Relaxed structures from a DFT study of C on Si's site near the interface of nitrided SiO2 on 4H-SiC(11-20)

They can include metastable forms and reference structures, such as a clean host or a free molecule. Learned potentials proposed many of the starting structures, and made any amorphous part.

A periodic cell (C69H4N12O60Si106, charge -2), relaxed in r2SCAN:
251
Lattice="10.6618 0 0 0 10.0772 0 0.2082 1.0451 27.3764" pbc="T T T"
Si 2.645 0.159 0.613
C 2.743 2.114 0.576
Si 10.009 5.399 0.619
N 10.142 7.037 0.61
Si 0.954 2.825 0.651
Si 0.942 7.764 0.706
C 6.31 9.677 0.729
Si 8.03 0.324 0.799
Si 6.302 2.846 0.808
N 0.913 4.56 0.848
Si 4.637 5.284 0.808
Si 6.301 7.812 0.781
N 1.03 9.569 0.824
N 7.866 2.096 0.94
N 6.26 4.609 0.917
N 4.723 7.023 0.977
Si 0.041 0.14 2.149
C 0.017 2.06 2.132
C 8.961 4.654 2.09
C 3.622 9.654 2.137
Si 5.372 0.266 2.217
Si 3.59 2.75 2.21
Si 8.913 2.766 2.188
C 3.598 4.641 2.228
Si 1.823 5.263 2.177
Si 7.237 5.338 2.2
C 1.891 7.141 2.207
C 7.329 7.258 2.244
Si 3.662 7.743 2.228
C 8.925 9.559 2.243
C 5.351 2.152 2.255
C 8.566 8.082 2.844
C 9.713 7.264 3.635
Si 2.701 0.214 3.701
C 2.68 2.122 3.727
Si 0.893 2.747 3.702
C 0.912 4.654 3.73
Si 9.791 5.341 3.65
Si 0.891 7.789 3.678
C 0.928 9.677 3.735
Si 8.055 0.19 3.753
C 8.052 2.148 3.766
Si 6.28 2.783 3.764
C 6.292 4.682 3.755
Si 4.503 5.299 3.761
C 4.519 7.192 3.795
Si 6.352 7.844 3.752
C 6.248 9.724 3.756
Si 8.884 7.85 5.194
Si 0.04 0.245 5.268
Si 5.365 0.257 5.271
C 10.7 2.142 5.273
C 5.362 2.154 5.296
Si 3.582 2.765 5.266
Si 8.924 2.782 5.27
C 3.586 4.653 5.288
C 8.933 4.678 5.252
Si 1.799 5.283 5.256
Si 7.154 5.302 5.286
C 1.779 7.176 5.26
C 7.14 7.179 5.317
Si 3.579 7.802 5.271
C 3.586 9.695 5.274
C 8.936 9.722 5.317
Si 8.038 0.262 6.816
C 2.697 2.143 6.824
C 8.029 2.159 6.833
Si 0.92 2.77 6.801
Si 6.251 2.776 6.818
C 0.921 4.656 6.817
C 6.253 4.659 6.832
Si 4.475 5.289 6.813
Si 9.809 5.31 6.786
C 4.467 7.185 6.832
C 9.8 7.196 6.803
Si 0.906 7.804 6.792
Si 6.251 7.81 6.81
C 0.928 9.695 6.827
C 6.255 9.703 6.823
Si 2.698 10.324 6.805
Si 1.808 5.29 8.338
Si 7.145 5.295 8.347
C 1.812 7.184 8.346
Si 8.925 7.808 8.327
Si 5.367 10.33 8.343
C 5.36 2.147 8.362
C 10.694 2.144 8.358
Si 3.585 2.769 8.353
Si 8.918 2.775 8.354
C 3.585 4.658 8.363
C 8.921 4.662 8.351
C 7.145 7.187 8.356
Si 3.586 7.809 8.352
C 3.589 9.699 8.364
C 8.922 9.699 8.368
Si 10.698 10.326 8.354
C 2.692 2.144 9.915
C 8.025 2.146 9.912
Si 0.913 2.763 9.889
Si 6.248 2.773 9.882
C 0.919 4.653 9.892
C 6.255 4.661 9.898
Si 4.479 5.291 9.884
Si 9.805 5.288 9.879
C 4.489 7.188 9.905
C 9.817 7.182 9.886
Si 0.933 7.803 9.873
Si 6.268 7.811 9.877
C 0.928 9.693 9.921
C 6.259 9.699 9.886
Si 2.704 10.325 9.898
Si 8.038 10.328 9.892
C 10.687 2.137 11.44
C 5.365 2.156 11.426
Si 3.575 2.773 11.445
C 8.908 4.65 11.441
C 3.602 4.665 11.434
Si 1.815 5.276 11.412
Si 7.134 5.295 11.424
C 1.831 7.183 11.411
C 7.161 7.191 11.418
Si 3.612 7.807 11.436
Si 8.948 7.808 11.412
C 8.924 9.7 11.445
Si 5.382 10.331 11.405
Si 8.903 2.755 11.45
C 3.594 9.704 11.457
Si 10.701 10.316 11.463
Si 9.83 5.291 12.943
C 8.003 2.133 13.041
C 2.65 2.15 13.041
Si 0.875 2.728 13
Si 6.234 2.777 12.972
C 0.916 4.633 12.971
C 6.251 4.668 13.012
Si 4.465 5.296 12.986
C 4.539 7.178 13.013
C 9.873 7.178 12.955
Si 0.981 7.795 12.961
Si 6.305 7.804 12.967
C 6.278 9.699 12.954
Si 2.691 10.343 12.998
Si 8.057 10.304 13.004
C 0.937 9.683 13.077
N 1.998 7.112 14.238
N 10.561 2.011 14.326
N 5.211 2.149 14.261
N 3.479 4.632 14.314
N 7.308 7.145 14.278
Si 1.868 5.376 14.398
Si 7.229 5.385 14.45
Si 8.924 7.821 14.429
N 8.996 9.585 14.354
Si 5.334 10.462 14.365
Si 8.976 2.771 14.527
Si 3.628 2.879 14.462
C 8.985 4.674 14.537
Si 3.576 7.826 14.469
C 3.637 9.692 14.482
Si 10.587 10.335 14.555
H 3.126 10.045 15.387
O 6.334 10.123 15.583
O 0.909 5.157 15.724
O 9.629 7.112 15.747
H 8.402 2.285 15.803
O 6.454 4.926 15.799
Si 9.967 5.5 15.901
O 4.169 7.323 15.903
O 3.138 2.524 16
O 0.439 9.908 16.08
O 4.154 4.68 17.137
Si 5.739 5.046 17.219
Si 6.396 10.008 17.16
Si 3.34 3.313 17.416
O 9.538 5.042 17.398
Si 4.636 7.591 17.42
O 5.136 9.114 17.625
O 7.771 9.317 17.582
Si 0.538 9.963 17.71
O 6.427 1.401 17.782
O 5.843 6.563 17.755
O 0.412 1.429 18.149
O 1.914 3.564 18.105
O 6.414 3.995 18.238
O 1.96 9.413 18.256
O 4.236 2.494 18.505
O 3.433 7.321 18.463
O 10.083 9.13 18.554
Si 5.845 2.561 18.714
Si 0.959 2.648 19.04
Si 9.884 5.013 18.974
Si 8.531 9.266 19.003
O 0.447 6.035 19.294
Si 2.752 8.495 19.34
O 10.328 3.528 19.44
O 7.894 8.011 19.793
O 8.629 5.484 19.888
O 8.284 10.584 19.921
O 3.946 9.306 20.055
O 6.337 2.337 20.218
O 1.818 2.15 20.309
O 1.795 7.89 20.496
Si 0.669 6.764 20.732
Si 8.443 6.848 20.767
Si 7.234 1.201 20.955
O 9.913 7.396 21.206
O 6.166 10.141 21.414
Si 4.585 9.763 21.468
O 3.768 1.022 21.834
Si 2.37 1.82 21.786
O 1.038 5.675 21.869
O 7.481 6.586 22.017
O 8.088 1.935 22.112
O 1.207 0.955 22.509
O 4.381 8.555 22.51
O 2.695 3.152 22.646
O 9.729 4.055 22.638
O 7.045 4.184 22.927
Si 8.365 3.238 23.057
Si 0.202 5.125 23.161
Si 6.873 5.762 23.3
O 5.338 6.287 23.537
Si 5.034 7.879 23.833
O 10.169 6.332 23.932
O 6.508 8.479 24.025
Si 1.077 10.829 24.122
Si 2.363 3.397 24.222
O 1.253 4.554 24.229
O 2.009 9.601 24.545
O 10.193 10.694 24.488
O 8.624 2.74 24.574
O 7.716 5.937 24.663
O 1.679 2.073 24.834
O 7.622 10.476 24.995
O 3.645 3.759 25.105
Si 9.136 6.587 25.15
O 8.935 8.188 25.081
O 4.142 8.288 25.112
Si 8.937 1.295 25.244
Si 7.495 8.89 25.229
Si 2.985 9.216 25.794
O 9.561 5.925 26.544
O 6.922 8.407 26.64
O 3.48 10.571 26.595
Si 4.072 3.994 26.658
O 9.173 1.284 26.822
H 0.447 3.534 26.781
O 5.627 3.476 26.846
O 2.145 8.361 26.832
O 4.159 5.623 26.863
H 5.994 11.05 27.201

A periodic cell (C69H4N12O60Si106, charge -2), relaxed in r2SCAN:
251
Lattice="10.6618 0 0 0 10.0772 0 0.2082 1.0451 27.3764" pbc="T T T"
Si 2.61 0.159 0.62
C 2.713 2.126 0.569
Si 0.929 2.892 0.674
C 6.315 9.661 0.718
Si 8.037 0.312 0.776
Si 6.287 2.819 0.812
Si 4.634 5.267 0.806
Si 9.891 5.435 0.75
Si 6.305 7.798 0.758
Si 0.84 7.856 0.826
N 7.867 2.079 0.936
N 6.253 4.582 0.911
N 0.831 4.67 0.853
N 4.722 7.018 0.941
N 0.978 9.606 0.864
N 9.877 7.197 1.067
C 0.022 2.089 2.147
C 8.926 4.625 2.136
C 3.617 9.652 2.121
Si 0.049 0.192 2.207
Si 5.377 0.249 2.211
Si 3.573 2.742 2.217
Si 8.914 2.739 2.204
C 3.585 4.636 2.215
Si 1.813 5.265 2.199
Si 7.201 5.288 2.221
C 1.88 7.149 2.19
C 7.415 7.204 2.175
Si 3.665 7.749 2.204
C 8.971 9.485 2.192
C 5.346 2.134 2.261
C 8.998 7.756 2.25
C 9.744 7.226 3.6
Si 2.717 0.208 3.714
Si 8.082 0.195 3.734
C 2.69 2.111 3.74
Si 0.908 2.749 3.725
C 0.923 4.646 3.738
Si 9.808 5.287 3.709
C 4.545 7.17 3.745
Si 0.938 7.796 3.72
Si 6.346 7.794 3.727
C 6.285 9.679 3.732
C 8.063 2.112 3.76
Si 6.282 2.757 3.785
C 6.287 4.658 3.759
Si 4.5 5.273 3.757
C 0.942 9.679 3.75
Si 8.939 7.803 5.242
Si 0.057 0.236 5.287
Si 5.392 0.236 5.277
C 0.049 2.129 5.289
C 5.377 2.129 5.3
Si 3.601 2.748 5.287
Si 8.931 2.755 5.291
C 3.603 4.639 5.284
C 8.94 4.647 5.26
Si 1.817 5.271 5.269
Si 7.167 5.268 5.294
C 1.829 7.161 5.251
C 7.176 7.165 5.273
Si 3.62 7.795 5.262
C 3.617 9.68 5.258
C 8.948 9.682 5.283
C 2.716 2.128 6.829
C 8.048 2.132 6.842
Si 0.945 2.754 6.827
Si 6.272 2.761 6.827
C 0.948 4.639 6.816
C 6.276 4.645 6.827
Si 4.502 5.272 6.819
Si 9.839 5.279 6.79
C 4.502 7.17 6.805
C 9.847 7.168 6.769
Si 0.957 7.792 6.793
Si 6.284 7.798 6.801
C 0.955 9.681 6.823
C 6.28 9.684 6.81
Si 2.73 10.313 6.811
Si 8.058 10.312 6.816
C 8.95 4.646 8.345
Si 1.839 5.268 8.347
Si 7.173 5.282 8.345
C 1.846 7.165 8.327
C 7.181 7.17 8.328
Si 3.619 7.8 8.346
Si 8.953 7.797 8.315
C 8.954 9.681 8.35
Si 5.39 10.318 8.342
C 5.383 2.134 8.368
C 10.715 2.129 8.368
Si 3.605 2.759 8.364
Si 8.943 2.756 8.372
C 3.614 4.644 8.358
C 3.617 9.685 8.351
Si 0.064 10.316 8.366
C 2.717 2.13 9.922
C 8.048 2.131 9.916
Si 0.938 2.754 9.899
Si 6.277 2.761 9.894
C 0.952 4.64 9.891
C 6.288 4.648 9.893
Si 4.514 5.282 9.877
Si 9.839 5.27 9.88
C 4.526 7.175 9.882
C 9.853 7.166 9.855
Si 0.972 7.794 9.866
Si 6.302 7.799 9.861
C 0.959 9.681 9.915
C 6.292 9.685 9.874
Si 2.734 10.307 9.895
Si 8.072 10.315 9.887
C 5.39 2.145 11.43
C 10.713 2.125 11.448
C 8.941 4.639 11.437
C 3.638 4.654 11.428
Si 1.85 5.269 11.407
Si 7.17 5.279 11.422
C 1.866 7.172 11.394
C 7.195 7.178 11.396
Si 3.644 7.8 11.415
Si 8.983 7.799 11.393
C 3.629 9.694 11.446
C 8.957 9.688 11.431
Si 5.414 10.323 11.4
Si 8.927 2.747 11.452
Si 3.606 2.762 11.451
Si 10.73 10.304 11.458
Si 9.864 5.283 12.934
C 9.908 7.168 12.934
Si 1.013 7.788 12.944
Si 6.341 7.796 12.95
C 6.314 9.69 12.945
C 2.678 2.14 13.041
C 8.032 2.12 13.045
Si 0.905 2.718 13.003
Si 6.263 2.77 12.971
C 0.95 4.622 12.969
C 6.284 4.659 13.014
Si 4.5 5.285 12.978
C 4.574 7.17 12.997
Si 2.727 10.334 12.989
Si 8.089 10.292 12.992
C 0.973 9.676 13.075
N 2.031 7.104 14.223
N 10.593 2.003 14.333
N 5.241 2.141 14.268
N 3.512 4.627 14.311
N 7.342 7.138 14.264
N 9.031 9.578 14.345
Si 1.899 5.368 14.39
Si 7.263 5.38 14.444
Si 8.957 7.816 14.404
Si 5.364 10.453 14.352
Si 9.006 2.76 14.528
Si 3.657 2.873 14.452
C 9.018 4.665 14.537
Si 3.608 7.817 14.451
C 3.671 9.68 14.472
Si 10.618 10.327 14.55
H 3.158 10.032 15.377
O 6.356 10.118 15.585
O 0.939 5.16 15.725
O 9.662 7.114 15.729
H 8.432 2.277 15.806
O 6.493 4.94 15.811
Si 9.997 5.504 15.891
O 4.186 7.319 15.9
O 3.153 2.525 15.994
O 0.452 9.904 16.093
O 4.166 4.688 17.128
Si 5.752 5.053 17.216
Si 6.392 10.017 17.159
Si 3.339 3.329 17.398
O 9.556 5.081 17.404
Si 4.637 7.594 17.417
O 5.137 9.117 17.632
O 7.771 9.345 17.608
Si 0.535 9.983 17.716
O 6.406 1.407 17.792
O 5.839 6.566 17.773
O 0.404 1.454 18.142
O 1.908 3.594 18.081
O 6.408 4.001 18.254
O 1.952 9.442 18.293
O 4.214 2.513 18.509
O 3.425 7.338 18.463
O 10.079 9.17 18.59
Si 5.822 2.569 18.716
Si 0.952 2.682 19.014
Si 9.876 5.041 18.98
Si 8.524 9.299 19.025
O 0.438 6.056 19.328
Si 2.749 8.505 19.349
O 10.324 3.556 19.442
O 7.892 8.039 19.814
O 8.622 5.508 19.911
O 8.255 10.601 19.968
O 3.95 9.303 20.08
O 6.287 2.334 20.233
O 1.817 2.195 20.288
O 1.796 7.902 20.518
Si 0.66 6.789 20.759
Si 8.432 6.875 20.783
Si 7.19 1.217 20.983
O 9.901 7.411 21.246
Si 4.548 9.779 21.499
O 6.134 10.154 21.482
O 3.735 1.048 21.84
Si 2.347 1.855 21.762
O 1.024 5.708 21.916
O 7.455 6.644 22.041
O 8.031 1.984 22.14
O 1.166 0.993 22.468
O 2.659 3.177 22.645
O 4.271 8.595 22.562
O 9.674 4.116 22.668
O 6.992 4.244 22.948
Si 8.308 3.294 23.068
Si 10.836 5.155 23.191
Si 6.827 5.822 23.31
O 5.285 6.322 23.56
Si 4.874 7.884 23.886
O 10.173 6.364 23.997
O 6.305 8.565 24.125
Si 0.997 10.858 24.067
Si 2.329 3.395 24.221
O 1.209 4.544 24.257
O 10.101 10.778 24.406
O 1.846 9.576 24.509
O 8.551 2.815 24.601
O 7.681 6.011 24.676
O 1.653 2.055 24.819
O 8.861 8.298 24.945
O 7.534 10.551 24.993
O 3.613 3.748 25.109
Si 9.085 6.707 25.129
O 3.885 8.167 25.145
Si 8.869 1.352 25.217
Si 7.413 8.963 25.205
Si 2.734 9.138 25.796
O 9.512 6.237 26.605
O 6.988 8.402 26.643
O 3.326 10.434 26.623
Si 4.055 3.987 26.656
O 9.165 1.268 26.789
O 5.607 3.456 26.848
H 0.404 3.623 26.805
O 1.7 8.372 26.782
O 4.151 5.619 26.853
H 5.994 11.036 27.193

A periodic cell (C69H4N12O60Si106, charge -1, net moment 1 μB), relaxed in r2SCAN:
251
Lattice="10.6618 0 0 0 10.0772 0 0.2082 1.0451 27.3764" pbc="T T T"
Si 2.642 0.162 0.604
C 2.74 2.116 0.572
Si 0.953 2.826 0.639
Si 10.008 5.395 0.608
N 10.136 7.038 0.629
Si 0.942 7.768 0.7
C 6.301 9.681 0.722
Si 8.019 0.326 0.783
Si 6.296 2.849 0.804
N 0.91 4.561 0.847
Si 4.632 5.286 0.803
Si 6.291 7.822 0.767
N 1.023 9.57 0.828
N 7.859 2.094 0.943
N 6.257 4.615 0.92
N 4.724 7.026 0.983
C 10.674 2.061 2.127
C 8.958 4.657 2.087
C 3.618 9.658 2.139
Si 0.047 0.145 2.151
Si 5.369 0.269 2.213
Si 3.583 2.751 2.204
Si 8.916 2.773 2.173
C 3.594 4.644 2.225
Si 1.818 5.264 2.173
Si 7.233 5.331 2.202
C 1.883 7.143 2.208
Si 3.651 7.75 2.218
C 8.913 9.532 2.249
C 5.347 2.154 2.256
C 7.345 7.279 2.251
C 8.696 7.993 2.603
Si 9.782 5.336 3.65
C 9.681 7.288 3.618
Si 2.7 0.222 3.702
C 2.674 2.128 3.725
Si 0.887 2.751 3.701
C 0.904 4.663 3.727
Si 0.895 7.801 3.679
C 0.926 9.683 3.736
Si 8.048 0.256 3.76
C 8.054 2.164 3.759
Si 6.269 2.791 3.763
C 6.29 4.69 3.755
Si 4.493 5.29 3.759
C 4.504 7.188 3.789
Si 6.285 7.827 3.762
C 6.262 9.715 3.756
Si 0.04 0.248 5.27
Si 5.367 0.261 5.277
C 10.696 2.144 5.273
C 5.361 2.157 5.292
Si 3.578 2.768 5.267
Si 8.927 2.789 5.278
C 3.583 4.656 5.287
C 8.93 4.686 5.251
Si 1.796 5.284 5.259
Si 7.151 5.306 5.288
C 1.776 7.18 5.257
C 7.148 7.197 5.303
Si 3.575 7.808 5.278
Si 8.912 7.83 5.265
C 3.587 9.7 5.27
C 8.925 9.711 5.302
Si 8.034 0.265 6.821
C 2.697 2.147 6.822
C 8.03 2.162 6.829
Si 0.921 2.77 6.806
Si 6.25 2.781 6.82
C 0.922 4.658 6.816
C 6.253 4.668 6.828
Si 4.472 5.292 6.817
Si 9.812 5.299 6.794
C 4.467 7.189 6.828
C 9.811 7.191 6.808
Si 0.921 7.809 6.801
Si 6.249 7.817 6.816
C 0.926 9.698 6.825
C 6.254 9.707 6.822
Si 2.699 10.33 6.809
C 8.921 4.664 8.35
Si 1.81 5.291 8.345
C 1.815 7.186 8.346
Si 8.924 7.812 8.341
Si 5.367 10.336 8.349
C 10.695 2.147 8.357
C 5.361 2.153 8.359
Si 3.585 2.773 8.359
Si 8.919 2.776 8.36
C 3.587 4.661 8.361
Si 7.144 5.297 8.352
C 7.146 7.191 8.352
Si 3.589 7.812 8.358
C 3.589 9.703 8.362
C 8.924 9.702 8.364
Si 10.701 10.33 8.362
C 2.694 2.147 9.914
C 8.026 2.149 9.91
Si 0.915 2.766 9.895
Si 6.249 2.776 9.887
C 0.921 4.655 9.891
C 6.256 4.665 9.897
Si 4.48 5.293 9.889
Si 9.806 5.288 9.886
C 4.49 7.191 9.903
C 9.819 7.184 9.882
Si 0.936 7.806 9.879
Si 6.267 7.814 9.882
C 0.929 9.696 9.921
C 6.26 9.702 9.884
Si 2.705 10.328 9.904
Si 8.039 10.331 9.897
C 10.689 2.14 11.44
C 5.366 2.159 11.424
C 3.603 4.668 11.433
C 8.909 4.652 11.44
Si 1.817 5.278 11.418
Si 7.135 5.297 11.429
C 1.832 7.186 11.409
C 7.162 7.194 11.415
Si 3.614 7.81 11.442
Si 8.949 7.81 11.417
C 8.925 9.702 11.443
Si 5.383 10.334 11.411
Si 3.577 2.776 11.451
Si 8.905 2.758 11.456
C 3.595 9.707 11.456
Si 10.703 10.319 11.469
Si 9.831 5.293 12.948
C 8.005 2.135 13.04
C 2.652 2.153 13.041
Si 0.877 2.73 13.005
Si 6.236 2.78 12.976
C 0.918 4.635 12.971
C 6.252 4.67 13.012
Si 4.467 5.298 12.991
C 4.539 7.181 13.012
C 9.874 7.18 12.953
Si 0.982 7.798 12.965
Si 6.306 7.807 12.971
C 6.28 9.702 12.953
Si 2.693 10.346 13.003
Si 8.058 10.307 13.008
C 0.938 9.686 13.076
N 2 7.114 14.236
N 10.562 2.012 14.325
N 5.213 2.151 14.259
N 3.48 4.634 14.312
N 7.31 7.146 14.275
Si 1.869 5.378 14.402
Si 8.925 7.823 14.433
N 8.998 9.587 14.351
Si 5.336 10.464 14.371
Si 8.978 2.773 14.532
Si 3.631 2.881 14.468
C 8.986 4.676 14.537
Si 7.229 5.386 14.455
Si 3.577 7.828 14.473
C 3.638 9.694 14.483
Si 10.589 10.336 14.561
H 3.128 10.048 15.389
O 6.339 10.123 15.583
O 0.909 5.158 15.724
O 9.632 7.113 15.745
H 8.399 2.284 15.803
O 6.453 4.925 15.799
Si 9.968 5.501 15.906
O 4.174 7.319 15.9
O 3.141 2.524 16.002
O 0.441 9.903 16.078
O 4.156 4.677 17.135
Si 5.74 5.044 17.224
Si 6.395 10.007 17.163
Si 3.342 3.312 17.422
O 9.534 5.041 17.397
Si 4.636 7.588 17.421
O 5.132 9.113 17.62
O 7.769 9.312 17.584
Si 0.538 9.96 17.712
O 6.425 1.4 17.783
O 5.844 6.562 17.755
O 0.407 1.427 18.14
O 1.912 3.562 18.102
O 6.416 3.993 18.241
O 1.961 9.413 18.259
O 4.237 2.494 18.511
O 3.429 7.316 18.457
O 10.082 9.125 18.554
Si 5.847 2.559 18.718
Si 0.954 2.644 19.034
Si 9.879 5.008 18.976
Si 8.531 9.261 19.004
O 0.442 6.03 19.292
Si 2.75 8.489 19.339
O 10.324 3.524 19.438
O 7.895 8.007 19.797
O 8.625 5.477 19.891
O 8.285 10.579 19.924
O 3.95 9.292 20.057
O 6.34 2.334 20.223
O 1.813 2.141 20.302
O 1.794 7.884 20.496
Si 0.668 6.759 20.729
Si 8.442 6.843 20.768
Si 7.233 1.194 20.956
O 9.913 7.386 21.213
O 6.165 10.135 21.42
Si 4.585 9.757 21.467
O 3.763 1.012 21.833
Si 2.369 1.814 21.775
O 1.04 5.665 21.866
O 7.481 6.581 22.022
O 8.085 1.922 22.123
O 1.203 0.955 22.508
O 4.38 8.555 22.521
O 2.695 3.146 22.638
O 9.727 4.045 22.642
O 7.045 4.175 22.938
Si 8.365 3.227 23.058
Si 0.204 5.115 23.152
Si 6.872 5.754 23.297
O 5.34 6.282 23.546
Si 5.034 7.874 23.834
O 10.175 6.323 23.931
O 6.506 8.477 24.039
Si 1.081 10.826 24.115
Si 2.362 3.391 24.21
O 1.251 4.545 24.23
O 2.01 9.594 24.543
O 10.202 10.685 24.504
O 8.627 2.733 24.582
O 7.714 5.934 24.667
O 1.69 2.065 24.836
O 7.627 10.469 25.025
O 3.643 3.758 25.1
Si 9.136 6.578 25.137
O 8.943 8.181 25.088
O 4.146 8.28 25.124
Si 8.945 1.291 25.246
Si 7.503 8.88 25.23
Si 2.983 9.209 25.785
O 9.562 5.927 26.544
Si 4.068 3.996 26.645
O 3.477 10.561 26.602
O 6.942 8.393 26.654
O 9.184 1.283 26.834
H 0.439 3.536 26.775
O 5.624 3.48 26.848
O 2.137 8.36 26.832
O 4.156 5.625 26.862
H 5.981 11.056 27.197
